Tetragonal AuIn4AlSe8 from first principles

AuIn4AlSe8 was derived from CuIn4AlSe8 (P-42m; itself a constructed crystal) by replacing Cu by Au.

How was it computed?
Structure relaxed by r2SCAN in our DFT code. Also run on that structure: the hybrid HSE06 (VASP). Relaxed separately: PBEsol (our DFT code) and the machine-learned potential PET-OMAD-S.

Computing times, on virtual CPUs of a shared AMD EPYC server
Method | k-points | One run
r2SCAN (our DFT code) | 4×4×2 | 77 s on 1 CPU
PBEsol (our DFT code) | 4×4×2 | 35 s on 1 CPU
MGGAC (VASP) | 4×4×2 | not given
HSE06 (VASP) | 2×2×1 | not given
DD-r2SCANH (our DFT code) | 2×2×1 | 67 s on 1 CPU
PET-OMAD-S | n/a | under 1 s on 1 CPU
One run is the wall time to compute the 14-atom cell from scratch, at fixed geometry with those k-points, plus any analysis of its bands, orbitals and charges, which differs between methods. One run of DD-r2SCANH (our DFT code) leaves out the run for its permittivity.

Where are the atoms?
data_AuIn4AlSe8
_symmetry_space_group_name_H-M 'P-42m'
_symmetry_Int_Tables_number 111
_cell_length_a 5.84
_cell_length_b 5.84
_cell_length_c 11.564
_cell_angle_alpha 90
_cell_angle_beta 90
_cell_angle_gamma 90
loop_
_atom_site_label
_atom_site_fract_x
_atom_site_fract_y
_atom_site_fract_z
Al1 0.5 0.5 0.5
Au1 0 0 0
Se1 0.2452 0.2452 0.3978
Se2 0.2684 0.7316 0.1202
In1 0 0.5 0.2521

Al has 4 Se at 2.41 Å; In has 4 Se at 2.57 to 2.67 Å; Au has 4 Se at 2.62 Å.

What does the calculation predict?
Property | Method and value
Band gap (eV) | r2SCAN gives 0.55, HSE06 gives 1.09, PBEsol gives 0.16
Formation energy (eV/atom) | r2SCAN gives −0.660, PBEsol gives −0.482, PET-OMAD-S gives −0.478
Volume per atom (Å³) | r2SCAN gives 28.17, PBEsol gives 27.08, PET-OMAD-S gives 27.14
Harmonic-mean electron mass (m_e) | r2SCAN gives 0.138
Highest TO phonon at Γ (cm⁻¹) | r2SCAN gives 358, PBEsol gives 354, PET-OMAD-S gives 353

In r2SCAN the gap is indirect; the valence edge is mainly Se p and Au d; the conduction edge is mainly In s and Se p.

What is known of its stability?
At 0 K, r2SCAN finds a vibration that is very soft or unstable.